Relaxed crystal structures

SrInSn (P63/mmc), relaxed in r2SCAN:
{"group": "P6_3/mmc", "cell": {"a": 4.816, "c": 18.873}, "sites": [["Sr", "2a", 0, 0, 0], ["Sr", "2b", 0, 0, 0.25], ["In", "4f", "1/3", "2/3", 0.1586], ["Sn", "4f", "1/3", "2/3", 0.61]]}

BaInSn (Imm2), relaxed in r2SCAN:
{"group": "Imm2", "cell": {"a": 4.891, "b": 10.023, "c": 8.525}, "sites": [["Ba", "2a", 0, 0, 0.54], ["Ba", "2b", 0, 0.5, 0.4927], ["In", "4d", 0, 0.1868, 0.1931], ["Sn", "4d", 0, 0.2487, 0.859]]}

BaTlSn (P63/mmc), relaxed in r2SCAN:
{"group": "P6_3/mmc", "cell": {"a": 4.991, "c": 19.869}, "sites": [["Ba", "2a", 0, 0, 0], ["Ba", "2b", 0, 0, 0.25], ["Tl", "4f", "1/3", "2/3", 0.1558], ["Sn", "4f", "1/3", "2/3", 0.6105]]}

BaInSn (Pnma), relaxed in r2SCAN:
{"group": "Pnma", "cell": {"a": 5.272, "b": 4.648, "c": 17.174}, "sites": [["Ba", "4c", 0.4782, 0.25, 0.8807], ["In", "4c", 0.9947, 0.25, 0.2118], ["Sn", "4c", 0.0828, 0.25, 0.045]]}
